Relaxed structures from a DFT study of interstitial F at the coherent twin boundary on (111) in Ir (Fm-3m)

They can include metastable forms and reference structures, such as a clean host or a free molecule. Learned potentials proposed many of the starting structures, and made any amorphous part.

A guest at one site (FIr192), relaxed in r2SCAN:
193
Lattice="8.1569 -4.7094 0 0 9.4187 0 0 0 35.5277" pbc="T T T"
Ir 4.079 -2.355 -0.004
Ir 6.797 -2.355 -0.004
Ir 0 0 -0.003
Ir 2.719 -0.001 -0.003
Ir 5.438 0 -0.003
Ir 1.359 2.354 -0.003
Ir 4.079 2.354 -0.003
Ir 6.798 2.354 -0.004
Ir 0 4.709 -0.004
Ir 2.719 4.709 -0.003
Ir 5.438 4.709 -0.004
Ir 1.359 7.064 -0.004
Ir 5.438 -3.14 2.212
Ir 1.36 -0.785 2.211
Ir 4.079 -0.785 2.211
Ir 6.798 -0.785 2.21
Ir 0 1.569 2.211
Ir 2.719 1.569 2.21
Ir 5.438 1.569 2.211
Ir 1.36 3.924 2.211
Ir 4.078 3.924 2.211
Ir 6.797 3.924 2.21
Ir 0 6.279 2.212
Ir 2.719 6.279 2.21
Ir 6.797 -3.925 4.428
Ir 2.719 -1.57 4.428
Ir 5.438 -1.57 4.428
Ir 1.36 0.785 4.429
Ir 4.078 0.785 4.429
Ir 6.797 0.785 4.428
Ir 0 3.139 4.428
Ir 2.719 3.139 4.429
Ir 5.438 3.139 4.428
Ir 1.36 5.494 4.428
Ir 4.079 5.494 4.428
Ir 0 7.849 4.428
Ir 4.08 -2.354 6.63
Ir 6.798 -2.357 6.63
Ir 0 -0.001 6.631
Ir 2.719 0 6.634
Ir 5.438 -0.001 6.631
Ir 1.36 2.354 6.634
Ir 4.078 2.354 6.634
Ir 6.797 2.352 6.63
Ir 0.002 4.71 6.63
Ir 2.719 4.71 6.631
Ir 5.436 4.71 6.63
Ir 1.358 7.065 6.63
Ir 6.806 -0.79 8.845
Ir 6.789 3.919 8.845
Ir 2.719 6.289 8.845
Ir 5.438 -3.14 8.858
Ir 8.151 -3.142 8.857
Ir 4.083 -0.789 8.857
Ir 2.719 1.569 8.856
Ir 5.444 1.567 8.857
Ir 1.359 3.93 8.857
Ir 4.079 3.93 8.857
Ir 0 6.279 8.858
Ir 1.355 8.63 8.857
Ir 6.796 -2.353 11.087
Ir 2.719 -0.007 11.072
Ir 5.447 -0.006 11.066
Ir 8.154 0 11.087
Ir 1.354 2.357 11.072
Ir 4.084 2.357 11.072
Ir 6.799 2.357 11.087
Ir 2.719 4.72 11.066
Ir 5.441 4.709 11.087
Ir 8.148 4.704 11.066
Ir 1.361 7.061 11.087
Ir 4.077 7.061 11.087
Ir 1.318 0.76 13.227
Ir 4.12 0.76 13.227
Ir 2.719 3.188 13.227
Ir 6.793 -3.92 13.297
Ir 5.436 -1.576 13.297
Ir 8.15 -1.566 13.303
Ir 6.802 0.79 13.297
Ir 5.445 3.143 13.303
Ir 1.353 5.495 13.297
Ir 4.085 5.495 13.297
Ir 0.002 7.842 13.297
Ir 2.719 7.841 13.303
Ir 2.719 1.569 15.182
Ir 5.438 -3.14 15.531
Ir 1.376 -0.776 15.535
Ir 4.063 -0.776 15.535
Ir 6.784 -0.778 15.534
Ir 0.016 1.579 15.535
Ir 5.422 1.579 15.535
Ir 1.359 3.906 15.535
Ir 4.079 3.906 15.535
Ir 6.811 3.932 15.534
Ir 0 6.279 15.531
Ir 2.719 6.264 15.534
F 2.719 1.569 17.2
Ir 6.728 -2.35 17.776
Ir 0.022 0.012 17.772
Ir 5.416 0.012 17.772
Ir 8.118 0.057 17.776
Ir 6.866 2.36 17.776
Ir 2.719 4.684 17.772
Ir 5.477 4.766 17.776
Ir 1.33 7.001 17.776
Ir 4.108 7.001 17.776
Ir 2.719 -0.321 17.881
Ir 1.082 2.515 17.881
Ir 4.356 2.515 17.881
Ir 6.805 -3.924 20.016
Ir 5.433 -1.565 20.016
Ir 1.363 0.787 19.986
Ir 4.075 0.787 19.986
Ir 6.79 0.786 20.016
Ir 2.719 3.135 19.986
Ir 1.362 5.487 20.016
Ir 4.076 5.487 20.016
Ir 0.005 7.854 20.016
Ir 8.118 -1.548 20.072
Ir 5.477 3.161 20.072
Ir 2.719 7.804 20.072
Ir 5.438 -3.14 22.235
Ir 8.154 -3.138 22.241
Ir 4.078 -0.788 22.241
Ir 2.719 1.569 22.219
Ir 5.441 1.571 22.241
Ir 1.357 3.925 22.241
Ir 4.081 3.925 22.241
Ir 0 6.279 22.235
Ir 1.36 8.63 22.241
Ir 6.786 -0.779 22.251
Ir 6.809 3.931 22.251
Ir 2.719 6.265 22.251
Ir 4.078 -2.355 24.441
Ir 6.798 -2.355 24.441
Ir 0.01 0.005 24.449
Ir 2.719 0.003 24.442
Ir 5.428 0.005 24.449
Ir 1.363 2.353 24.442
Ir 4.076 2.353 24.442
Ir 6.797 2.355 24.441
Ir 0 4.708 24.441
Ir 2.719 4.698 24.449
Ir 5.438 4.708 24.441
Ir 1.36 7.064 24.441
Ir 6.796 -3.924 26.665
Ir 2.719 -1.57 26.665
Ir 5.438 -1.571 26.665
Ir 1.36 0.785 26.67
Ir 4.078 0.785 26.67
Ir 6.799 0.785 26.665
Ir 0 3.139 26.665
Ir 2.719 3.138 26.67
Ir 5.438 3.139 26.665
Ir 1.359 5.494 26.665
Ir 4.08 5.494 26.665
Ir 0 7.847 26.665
Ir 6.797 -2.355 28.889
Ir 2.719 0 28.89
Ir 5.439 -0.001 28.89
Ir 1.36 2.354 28.89
Ir 4.078 2.354 28.89
Ir 6.798 2.355 28.889
Ir 0 4.709 28.889
Ir 2.719 4.71 28.89
Ir 5.439 4.709 28.889
Ir 1.36 7.063 28.889
Ir 4.078 7.063 28.889
Ir 0 9.418 28.89
Ir 5.438 -3.14 31.092
Ir 1.36 -0.785 31.093
Ir 4.078 -0.785 31.093
Ir 6.797 -0.785 31.092
Ir 0 1.57 31.093
Ir 2.719 1.569 31.094
Ir 5.438 1.57 31.093
Ir 1.359 3.924 31.093
Ir 4.079 3.924 31.093
Ir 6.798 3.924 31.092
Ir 0 6.279 31.092
Ir 2.719 6.279 31.092
Ir 2.719 -1.57 33.309
Ir 5.439 -1.57 33.31
Ir 1.36 0.785 33.31
Ir 4.078 0.785 33.31
Ir 6.798 0.784 33.31
Ir 0 3.139 33.309
Ir 2.719 3.139 33.31
Ir 5.438 3.139 33.309
Ir 1.36 5.495 33.31
Ir 4.078 5.495 33.31
Ir 6.797 5.493 33.31
Ir -0.001 7.849 33.31
